Relaxed structures from a DFT study of Co substituting for Si at the coincidence interface of B20 CoSi(001) with Ti-terminated TiN(111)

They can include metastable forms and reference structures, such as a clean host or a free molecule. Learned potentials proposed many of the starting structures, and made any amorphous part.

A periodic cell (Co73N45Si71Ti60, net moment 3.8 μB), relaxed in r2SCAN with the first 54 atoms held:
249
Lattice="8.7644 0 0 -4.3822 13.1466 0 -0.7296 0.1152 23.0593" pbc="T T T"
N 1.45 0.997 18.618
N 7.294 0.954 18.637
N 2.917 3.534 18.581
N 0.014 3.611 18.566
N 5.823 3.569 18.634
N -1.472 6.168 18.585
N 1.44 6.208 18.599
N 4.365 6.162 18.616
N 4.38 0.949 18.683
N -2.945 8.817 18.679
N -0.006 8.824 18.674
N 2.901 8.774 18.662
N -1.475 11.44 18.699
N -4.361 11.509 18.673
N 1.457 11.472 18.734
Ti 2.895 5.268 19.647
Ti -1.435 2.768 19.661
Ti -1.472 7.897 19.737
Ti 2.973 10.552 19.706
Ti 0.004 0.122 19.779
Ti 2.877 0.099 19.753
Ti 4.371 2.693 19.843
Ti 1.453 2.789 19.82
Ti 5.835 5.296 19.815
Ti -0.015 5.352 19.8
Ti 4.337 7.865 19.83
Ti -2.953 10.542 19.849
Ti 1.444 7.903 19.906
Ti -0.01 10.596 19.942
Ti 1.472 13.241 19.915
Co -0.924 4.048 21.729
Co 3.558 4.154 21.725
Si 2.731 1.835 21.796
Si -1.687 6.347 21.818
Si 2.69 6.474 21.803
Si 6.923 1.785 21.872
Co -0.784 8.612 21.863
Co 3.519 8.699 21.856
Co -0.718 12.825 21.891
Co 3.406 12.785 21.879
Si -1.666 10.73 22
Si 2.469 10.727 22.034
Si 1.313 4.169 22.196
Si -3.056 12.839 22.184
Si 5.69 4.057 22.405
Si -3.041 8.518 22.393
Co 0.435 1.923 22.494
Co 0.453 6.366 22.608
Co 4.849 6.366 22.59
Si 1.326 8.508 22.609
Co 4.795 1.92 22.721
Co -3.926 10.729 22.677
Si 1.307 12.811 22.71
Co 0.402 10.696 22.89
Co -1.052 5.26 0.845
Co 3.32 5.261 0.807
Co 3.288 0.837 0.852
Co 7.745 0.877 0.947
Si -0.149 3.105 0.876
Si 4.181 3.126 0.88
Si -0.163 7.498 0.945
Si 4.235 7.513 0.931
Co -1.081 9.618 0.973
Co 3.341 9.645 1.018
Si -0.197 11.886 1.049
Si 4.235 11.867 1.018
Si 1.19 0.913 1.704
Si 1.2 5.288 1.676
Si 5.571 5.291 1.673
Si 5.558 0.923 1.783
Co 2.072 3.039 1.751
Co 6.468 3.054 1.779
Co -2.306 7.425 1.8
Co 2.085 7.428 1.816
Si -3.196 9.678 1.781
Si 1.194 9.667 1.867
Co -2.315 11.812 1.867
Co 2.083 11.828 1.909
Co -0.124 3.98 3.03
Co 4.245 3.979 3.024
Si 3.362 1.741 3.121
Si 7.764 1.746 3.139
Si -0.992 6.106 3.111
Si 3.386 6.107 3.104
Co -0.139 8.339 3.114
Co 4.257 8.346 3.107
Co -0.149 12.76 3.139
Co 4.263 12.756 3.133
Si -1.009 10.496 3.2
Si 3.392 10.505 3.212
Si 2.003 3.926 3.9
Si 6.394 3.932 3.904
Co 1.139 1.768 3.989
Co 5.518 1.788 4.003
Co 1.138 6.157 3.997
Co 5.523 6.165 3.969
Si -2.365 8.306 3.963
Si 2.019 8.298 3.978
Si -2.382 12.689 4
Si 1.999 12.693 4.009
Co -3.241 10.549 4.053
Co 1.131 10.554 4.065
Co 3.328 5.236 5.236
Co 3.31 0.875 5.296
Co 7.704 0.86 5.289
Si -0.187 3.098 5.282
Si 4.191 3.1 5.278
Co -1.051 5.232 5.259
Si -0.172 7.484 5.343
Si 4.208 7.488 5.335
Co -1.064 9.631 5.329
Co 3.326 9.633 5.329
Si -0.199 11.873 5.388
Si 4.197 11.867 5.385
Co 2.017 3.023 6.103
Si 5.588 5.31 6.087
Si 1.163 0.901 6.172
Si 5.556 0.911 6.153
Co 6.47 3.031 6.164
Si 1.213 5.271 6.16
Co -2.316 7.462 6.193
Co 2.059 7.457 6.2
Si -3.194 9.69 6.202
Si 1.188 9.693 6.192
Co -2.337 11.818 6.269
Co 2.054 11.818 6.275
Co -0.164 3.97 7.429
Co 4.327 3.988 7.368
Si 3.317 1.796 7.545
Si -1.016 6.13 7.515
Si 3.339 6.079 7.464
Co -0.129 8.396 7.486
Co 4.26 8.371 7.485
Co 4.241 12.744 7.527
Co -0.119 12.769 7.511
Si 7.753 1.716 7.591
Si -1.018 10.52 7.625
Si 3.388 10.511 7.627
Co 5.533 1.776 8.348
Si 6.42 3.935 8.286
Co 2.042 3.963 8.253
Co 5.52 6.172 8.286
Co 1.069 6.258 8.345
Co 1.074 1.762 8.444
Si -2.349 8.297 8.369
Si 2.022 8.321 8.362
Co 1.118 10.557 8.449
Si -2.416 12.679 8.416
Si 2.031 12.705 8.428
Co -3.261 10.544 8.5
Co 3.327 0.844 9.635
Si 4.209 3.133 9.632
Co 3.393 5.287 9.551
Co -1.006 5.203 9.658
Si 4.255 7.433 9.77
Co -0.993 9.554 9.757
Co 3.367 9.558 9.755
Co 7.734 0.842 9.867
Si -0.112 7.409 10.016
Si -0.16 11.871 9.971
Si -0.124 3.087 10.106
Si 4.229 11.735 10.195
Si 1.278 5.162 10.307
Si 5.445 5.202 10.332
Si 5.441 0.995 10.491
Co 2.203 3.073 10.493
Co 6.331 3.125 10.473
Co -2.313 7.239 10.509
Co 2.135 7.312 10.519
Si 1.268 0.924 10.575
Si -3.154 9.456 10.567
Si 1.235 9.584 10.555
Co -2.286 11.761 10.637
Co 1.988 11.874 10.629
Ti 4.396 2.688 12.447
Ti 2.902 5.346 12.438
Ti 2.916 0.085 12.522
Ti -0.019 5.394 12.474
Ti 4.366 8.032 12.463
Ti -1.5 8.063 12.538
Ti -4.389 13.139 12.539
Ti 1.426 2.679 12.609
Ti 7.317 2.664 12.579
Ti 1.445 8.035 12.636
Ti -0.009 10.634 12.552
Ti 2.906 10.579 12.573
Ti 5.9 5.38 12.665
Ti -2.945 10.659 12.72
Ti 1.489 13.161 12.701
N 4.383 4.459 13.625
N -0.011 1.784 13.739
N 2.928 1.831 13.68
N 5.839 1.828 13.722
N -1.435 4.424 13.676
N 1.45 4.487 13.659
N -0.026 7.109 13.688
N 2.918 7.106 13.69
N 5.827 7.158 13.705
N -1.476 9.765 13.749
N -0.014 12.362 13.732
N 4.361 9.72 13.766
N 1.451 9.763 13.786
N 2.931 12.315 13.795
N -2.921 12.394 13.781
Ti 1.458 0.956 14.937
Ti 4.37 0.964 14.947
Ti -0.016 3.605 14.917
Ti 2.94 3.599 14.858
Ti 5.828 3.565 14.888
Ti -1.467 6.211 14.901
Ti 1.458 6.206 14.869
Ti 4.359 6.208 14.876
Ti -2.935 8.841 14.95
Ti 2.917 8.837 14.947
Ti -0.024 8.857 14.946
Ti 7.313 0.948 14.956
Ti -1.442 11.486 14.966
Ti 1.438 11.457 14.971
Ti 4.36 11.484 14.998
N -0.006 5.348 16.145
N 2.916 5.338 16.128
N 5.829 5.34 16.145
N 1.467 2.716 16.154
N 4.375 2.707 16.151
N 7.293 2.709 16.156
N -1.474 7.963 16.184
N 1.444 7.969 16.188
N 4.37 7.959 16.178
N -2.924 10.59 16.225
N -0.011 10.588 16.231
N 2.909 10.579 16.219
N -4.386 13.223 16.204
N -1.455 13.219 16.202
N 1.444 13.216 16.215
Ti 0.008 1.826 17.405
Ti 2.917 1.832 17.417
Ti 5.826 1.819 17.42
Ti 1.443 4.445 17.356
Ti 4.393 4.443 17.4
Ti -1.481 4.47 17.401
Ti -0.003 7.083 17.415
Ti 2.906 7.09 17.418
Ti 5.818 7.077 17.425
Ti -2.932 12.329 17.434
Ti -1.466 9.725 17.486
Ti 1.437 9.719 17.487
Ti 4.374 9.709 17.471
Ti 0.006 12.331 17.509
Ti 2.906 12.358 17.473

A slab (Co73N45Si71Ti60, net moment 12.4 μB), relaxed in r2SCAN with the first 54 atoms held:
249
Lattice="8.7644 0 0 -4.3822 13.1466 0 0 0 34.04" pbc="T T F"
N 2.917 3.534 12.516
N 0.014 3.611 12.501
N -1.472 6.168 12.519
N 1.44 6.208 12.533
N 4.38 0.949 12.618
N 1.45 0.997 12.553
N 7.294 0.954 12.572
N 5.823 3.569 12.569
N 4.365 6.162 12.551
N -0.006 8.824 12.609
N 2.901 8.774 12.597
N 5.819 8.817 12.614
N -1.475 11.44 12.634
N 4.403 11.509 12.608
N 1.457 11.472 12.668
Ti 7.329 2.768 13.596
Ti 2.895 5.268 13.582
Ti 2.973 10.552 13.641
Ti 0.004 0.122 13.714
Ti 2.877 0.099 13.688
Ti -0.015 5.352 13.735
Ti -1.472 7.897 13.672
Ti 5.854 0.094 13.85
Ti 4.371 2.693 13.777
Ti 1.453 2.789 13.754
Ti 5.835 5.296 13.75
Ti 1.444 7.903 13.841
Ti 4.337 7.865 13.765
Ti -2.953 10.542 13.784
Ti -0.01 10.596 13.877
Si 2.731 1.835 15.731
Co -0.924 4.048 15.664
Co 3.558 4.154 15.66
Si 2.69 6.474 15.738
Si 6.923 1.785 15.807
Si -1.687 6.347 15.753
Co -0.784 8.612 15.798
Co 3.519 8.699 15.791
Co -0.718 12.825 15.825
Co 3.406 12.785 15.813
Si -1.666 10.73 15.935
Si 2.469 10.727 15.968
Si 1.313 4.169 16.13
Si -3.056 12.839 16.119
Si 5.69 4.057 16.34
Si 5.723 8.518 16.328
Co 0.435 1.923 16.429
Co 0.453 6.366 16.543
Co 4.849 6.366 16.525
Si 1.326 8.508 16.544
Co 4.838 10.729 16.612
Si 1.307 12.811 16.645
Co 4.795 1.92 16.656
Co 0.402 10.696 16.824
Ti -0.01 0.081 6.525
Ti 2.912 0.08 6.527
Ti 5.834 0.082 6.527
Ti 1.451 2.716 6.506
Ti 4.373 2.715 6.508
Ti 7.296 2.717 6.51
Ti -0.01 5.357 6.502
Ti 2.912 5.357 6.504
Ti 5.835 5.36 6.505
Ti -1.471 7.991 6.52
Ti 1.449 7.992 6.52
Ti 4.374 7.991 6.52
Ti -2.931 10.608 6.531
Ti -0.01 10.607 6.534
Ti 2.913 10.61 6.536
N -0.01 1.831 7.635
N 2.916 1.831 7.636
N 5.833 1.831 7.638
N -1.472 4.468 7.623
N 1.453 4.468 7.624
N 4.373 4.469 7.624
N -0.011 7.105 7.639
N 2.912 7.104 7.637
N 5.833 7.106 7.642
N -1.47 9.73 7.661
N 1.451 9.73 7.662
N 4.371 9.729 7.66
N 2.91 12.35 7.658
N -2.928 12.35 7.658
N -0.009 12.35 7.66
Ti -0.012 3.582 8.833
Ti 2.918 3.58 8.838
Ti 5.832 3.575 8.835
Ti -1.471 6.214 8.844
Ti 1.453 6.214 8.834
Ti 4.37 6.211 8.841
Ti 4.373 0.946 8.862
Ti 7.293 0.949 8.858
Ti 1.454 0.953 8.853
Ti -2.93 8.847 8.875
Ti -0.011 8.845 8.874
Ti 2.909 8.843 8.872
Ti -1.464 11.472 8.884
Ti 1.45 11.469 8.883
Ti 4.373 11.471 8.874
N -0.009 0.074 10.124
N 2.921 0.064 10.126
N 5.829 0.068 10.136
N 1.457 2.703 10.092
N 4.378 2.697 10.097
N 7.291 2.704 10.094
N -0.01 5.345 10.091
N 2.914 5.334 10.084
N 5.83 5.337 10.091
N -1.475 7.966 10.121
N 1.448 7.971 10.124
N 4.372 7.966 10.118
N -2.929 10.59 10.139
N 2.908 10.589 10.141
N -0.009 10.589 10.151
Ti 0.006 1.829 11.339
Ti 1.438 4.448 11.306
Ti 4.392 4.443 11.346
Ti -1.482 4.471 11.341
Ti 2.917 1.825 11.356
Ti 5.827 1.812 11.358
Ti -0.004 7.092 11.362
Ti 2.906 7.094 11.361
Ti 5.819 7.078 11.368
Ti -1.464 9.723 11.417
Ti 1.437 9.722 11.421
Ti 4.372 9.714 11.395
Ti -2.937 12.325 11.366
Ti 0.008 12.326 11.438
Ti 2.908 12.355 11.401
Co 2.559 0.957 17.848
Co -1.782 5.374 17.843
Co 2.592 5.376 17.803
Co 7.019 0.997 17.944
Si -0.875 3.223 17.879
Si 3.454 3.243 17.883
Si -0.892 7.611 17.941
Si 3.506 7.628 17.928
Co -1.811 9.732 17.966
Co 2.615 9.762 18.011
Si -0.923 12.005 18.042
Si 3.509 11.985 18.014
Si 0.465 1.038 18.705
Si 0.473 5.404 18.675
Si 4.841 5.406 18.676
Si 4.835 1.046 18.781
Co 1.345 3.158 18.758
Co 5.739 3.174 18.786
Co 1.358 7.54 18.812
Co 5.729 7.535 18.799
Si 4.842 9.793 18.775
Si 0.47 9.781 18.859
Co -3.041 11.93 18.861
Co 1.355 11.947 18.904
Co -0.844 4.1 20.043
Co 3.519 4.098 20.036
Si 2.643 1.865 20.124
Si 7.047 1.875 20.141
Si -1.723 6.22 20.115
Si 2.662 6.223 20.111
Co -0.861 8.451 20.107
Co 3.535 8.459 20.107
Co -0.869 12.88 20.128
Co 3.544 12.879 20.127
Si -1.732 10.613 20.188
Si 2.669 10.622 20.201
Si 1.288 4.048 20.92
Si 5.666 4.05 20.923
Co 0.422 1.916 21.006
Co 4.789 1.915 21.008
Co 0.418 6.275 20.987
Co 4.794 6.273 20.982
Si 1.296 8.411 20.975
Si 5.672 8.411 20.963
Co 4.801 10.665 21.041
Si -3.101 12.817 20.987
Si 1.28 12.819 21
Co 0.413 10.667 21.053
Co 2.602 0.993 22.294
Co 6.975 1 22.285
Si -0.906 3.233 22.32
Si 3.471 3.232 22.319
Co -1.78 5.359 22.266
Co 2.6 5.361 22.267
Si -0.901 7.592 22.336
Si 3.483 7.596 22.338
Co -1.778 9.734 22.305
Co 2.601 9.743 22.318
Si -0.907 11.991 22.37
Si 3.478 11.992 22.358
Si 0.464 5.412 23.133
Si 4.845 5.412 23.131
Si 0.467 1.048 23.154
Si 4.841 1.04 23.164
Co 1.335 3.182 23.194
Co 5.71 3.183 23.189
Co 5.718 7.546 23.201
Co 1.335 7.552 23.206
Si 0.471 9.796 23.18
Si 4.857 9.791 23.169
Co 1.34 11.938 23.238
Co -3.042 11.956 23.225
Si 7.014 1.885 24.549
Co -0.852 4.108 24.469
Co 3.53 4.108 24.464
Si -1.74 6.237 24.54
Si 2.642 6.239 24.544
Co -0.842 8.475 24.484
Co 3.532 8.475 24.48
Co -0.844 12.871 24.509
Co 3.519 12.906 24.461
Si 2.637 1.862 24.554
Si -1.734 10.615 24.559
Si 2.664 10.652 24.627
Co 0.385 1.905 25.374
Co 4.77 1.894 25.379
Si 1.273 4.042 25.355
Si 5.649 4.044 25.358
Co 0.391 6.262 25.364
Co 4.774 6.269 25.362
Si 1.277 8.409 25.366
Si 5.669 8.413 25.36
Co 4.829 10.605 25.354
Co 0.389 10.652 25.406
Si -3.156 12.793 25.404
Si 1.306 12.803 25.401
Co -1.755 5.344 26.643
Co 2.633 5.332 26.64
Co 2.623 0.963 26.652
Co 6.999 1.014 26.681
Co -1.745 9.709 26.668
Co 2.596 9.671 26.673
Co 3.51 11.983 26.815
Si -0.873 3.22 26.934
Si 3.504 3.197 26.919
Si -0.882 7.561 26.915
Si 3.504 7.551 26.927
Si -0.885 11.964 26.916
Si 0.475 0.953 27.545
Co 1.313 3.131 27.482
Co 5.689 3.162 27.494
Si 0.489 5.331 27.529
Si 4.865 5.352 27.532
Co 1.306 7.485 27.491
Co 5.689 7.521 27.489
Si 4.836 9.731 27.51
Co -3.028 11.882 27.53
Co 1.288 11.882 27.525
Si 4.849 0.996 27.564
Si 0.463 9.673 27.56

A slab (Co73N45Si71Ti60, net moment 12.6 μB), relaxed in r2SCAN with the first 54 atoms held:
249
Lattice="8.7644 0 0 -4.3822 13.1466 0 0 0 34.04" pbc="T T F"
N 2.917 3.534 12.516
N 0.014 3.611 12.501
N -1.472 6.168 12.519
N 1.44 6.208 12.533
N 4.38 0.949 12.618
N 1.45 0.997 12.553
N 7.294 0.954 12.572
N 5.823 3.569 12.569
N 4.365 6.162 12.551
N -0.006 8.824 12.609
N 2.901 8.774 12.597
N 5.819 8.817 12.614
N -1.475 11.44 12.634
N 4.403 11.509 12.608
N 1.457 11.472 12.668
Ti 7.329 2.768 13.596
Ti 2.895 5.268 13.582
Ti 2.973 10.552 13.641
Ti 0.004 0.122 13.714
Ti 2.877 0.099 13.688
Ti -0.015 5.352 13.735
Ti -1.472 7.897 13.672
Ti 5.854 0.094 13.85
Ti 4.371 2.693 13.777
Ti 1.453 2.789 13.754
Ti 5.835 5.296 13.75
Ti 1.444 7.903 13.841
Ti 4.337 7.865 13.765
Ti -2.953 10.542 13.784
Ti -0.01 10.596 13.877
Si 2.731 1.835 15.731
Co -0.924 4.048 15.664
Co 3.558 4.154 15.66
Si 2.69 6.474 15.738
Si 6.923 1.785 15.807
Si -1.687 6.347 15.753
Co -0.784 8.612 15.798
Co 3.519 8.699 15.791
Co -0.718 12.825 15.825
Co 3.406 12.785 15.813
Si -1.666 10.73 15.935
Si 2.469 10.727 15.968
Si 1.313 4.169 16.13
Si -3.056 12.839 16.119
Si 5.69 4.057 16.34
Si 5.723 8.518 16.328
Co 0.435 1.923 16.429
Co 0.453 6.366 16.543
Co 4.849 6.366 16.525
Si 1.326 8.508 16.544
Co 4.838 10.729 16.612
Si 1.307 12.811 16.645
Co 4.795 1.92 16.656
Co 0.402 10.696 16.824
Ti -0.01 0.081 6.525
Ti 2.912 0.08 6.527
Ti 5.834 0.082 6.527
Ti 1.451 2.716 6.506
Ti 4.373 2.715 6.508
Ti 7.296 2.717 6.51
Ti -0.01 5.357 6.502
Ti 2.911 5.357 6.504
Ti 5.835 5.36 6.505
Ti -1.471 7.991 6.52
Ti 1.449 7.992 6.52
Ti 4.374 7.991 6.52
Ti -2.931 10.608 6.531
Ti -0.01 10.608 6.534
Ti 2.913 10.61 6.536
N -0.01 1.831 7.635
N 2.916 1.831 7.636
N 5.833 1.831 7.638
N -1.472 4.468 7.623
N 1.453 4.468 7.624
N 4.373 4.469 7.624
N -0.011 7.105 7.639
N 2.912 7.104 7.637
N 5.833 7.106 7.642
N -1.47 9.73 7.661
N 1.451 9.73 7.662
N 4.371 9.729 7.66
N 2.91 12.35 7.658
N -2.928 12.35 7.658
N -0.009 12.35 7.66
Ti -0.012 3.582 8.833
Ti 2.917 3.58 8.838
Ti 5.832 3.575 8.835
Ti -1.471 6.214 8.845
Ti 1.453 6.214 8.834
Ti 4.37 6.211 8.841
Ti 4.373 0.946 8.862
Ti 7.293 0.949 8.858
Ti 1.454 0.953 8.853
Ti -2.93 8.847 8.875
Ti -0.011 8.845 8.874
Ti 2.909 8.843 8.872
Ti -1.464 11.472 8.884
Ti 1.45 11.469 8.883
Ti 4.373 11.471 8.874
N -0.009 0.074 10.124
N 2.921 0.064 10.126
N 5.829 0.068 10.136
N 1.457 2.704 10.092
N 4.378 2.697 10.097
N 7.291 2.704 10.094
N -0.01 5.345 10.091
N 2.914 5.334 10.084
N 5.83 5.337 10.091
N -1.475 7.966 10.121
N 1.448 7.971 10.124
N 4.372 7.966 10.118
N -2.929 10.59 10.139
N 2.908 10.589 10.141
N -0.009 10.589 10.151
Ti 0.006 1.829 11.339
Ti 1.438 4.448 11.306
Ti 4.392 4.443 11.346
Ti -1.482 4.471 11.341
Ti 2.917 1.825 11.356
Ti 5.827 1.812 11.358
Ti -0.004 7.092 11.362
Ti 2.906 7.094 11.361
Ti 5.819 7.078 11.368
Ti -1.464 9.723 11.417
Ti 1.437 9.722 11.421
Ti 4.372 9.714 11.395
Ti -2.937 12.325 11.366
Ti 0.008 12.326 11.438
Ti 2.908 12.355 11.401
Co 2.56 0.958 17.847
Co -1.783 5.374 17.844
Co 2.593 5.376 17.805
Co 7.019 0.998 17.944
Si -0.875 3.224 17.879
Si 3.455 3.244 17.883
Si -0.892 7.61 17.943
Si 3.506 7.627 17.929
Co -1.811 9.731 17.966
Co 2.615 9.76 18.011
Si -0.923 12.005 18.041
Si 3.509 11.985 18.012
Si 0.465 1.039 18.703
Si 0.474 5.404 18.676
Si 4.842 5.407 18.677
Si 4.836 1.046 18.78
Co 1.345 3.16 18.758
Co 5.74 3.175 18.788
Co 1.358 7.54 18.813
Co 5.728 7.534 18.802
Si 4.842 9.792 18.775
Si 0.468 9.779 18.858
Co -3.042 11.929 18.858
Co 1.355 11.946 18.903
Co -0.843 4.101 20.044
Co 3.521 4.101 20.037
Si 2.644 1.868 20.123
Si 7.047 1.874 20.142
Si -1.724 6.22 20.119
Si 2.663 6.225 20.115
Co -0.864 8.45 20.11
Co 3.536 8.458 20.108
Co -0.87 12.881 20.124
Co 3.545 12.879 20.123
Si -1.734 10.611 20.186
Si 2.668 10.621 20.198
Si 1.291 4.051 20.923
Si 5.668 4.052 20.927
Co 0.424 1.919 21.001
Co 4.79 1.916 21.002
Co 0.416 6.274 20.989
Co 4.796 6.274 20.989
Si 1.293 8.407 20.976
Si 5.671 8.41 20.97
Co 0.408 10.664 21.047
Co 4.802 10.664 21.038
Si -3.1 12.819 20.981
Si 1.28 12.821 20.997
Co 2.603 0.996 22.289
Co 6.99 0.996 22.287
Si -0.903 3.233 22.32
Si 3.478 3.235 22.32
Co -1.779 5.36 22.272
Co 2.607 5.364 22.273
Si -0.907 7.592 22.345
Si 3.486 7.596 22.349
Co -1.784 9.739 22.311
Co 2.605 9.738 22.308
Si -0.908 11.991 22.36
Si 3.479 11.992 22.354
Si 0.463 1.047 23.145
Si 0.467 5.411 23.133
Si 4.853 5.417 23.142
Si 4.848 1.041 23.15
Co 1.34 3.181 23.192
Co 5.719 3.18 23.193
Co 1.329 7.546 23.204
Co 5.717 7.559 23.221
Si 0.466 9.789 23.17
Si 4.85 9.792 23.173
Co -3.047 11.947 23.221
Co 1.334 11.942 23.219
Si 2.655 1.87 24.547
Si 7.032 1.865 24.549
Co -0.842 4.105 24.47
Co 3.541 4.104 24.471
Si 2.655 6.245 24.547
Co -0.85 8.48 24.493
Co 3.538 8.482 24.498
Co -0.838 12.872 24.491
Co 3.546 12.871 24.486
Si -1.739 6.24 24.552
Si -1.735 10.621 24.569
Si 2.65 10.624 24.56
Co 0.406 1.898 25.366
Co 4.788 1.882 25.371
Si 1.286 4.046 25.353
Si 5.667 4.033 25.356
Co 0.399 6.26 25.371
Co 4.787 6.26 25.377
Si 1.271 8.404 25.359
Si 5.637 8.436 25.422
Co 0.397 10.658 25.387
Co 4.808 10.676 25.37
Si -3.095 12.828 25.352
Si 1.292 12.803 25.372
Co -1.736 5.319 26.65
Co 2.649 5.338 26.647
Co 2.564 9.697 26.639
Co 7.043 0.947 26.657
Co 2.648 0.954 26.653
Co -1.746 9.732 26.681
Si -0.855 3.188 26.919
Si 3.526 3.189 26.911
Si -0.875 7.565 26.906
Si 3.506 7.569 26.924
Si 3.521 11.925 26.886
Si -0.842 11.959 26.947
Si 0.502 0.99 27.526
Si 4.898 0.951 27.539
Co 1.336 3.146 27.479
Co 5.715 3.114 27.481
Si 0.503 5.334 27.531
Si 4.877 5.301 27.531
Co 1.303 7.504 27.501
Co 5.721 7.457 27.518
Co 4.747 9.647 27.538
Si 0.456 9.715 27.544
Co -3.023 11.937 27.489
Co 1.337 11.883 27.504
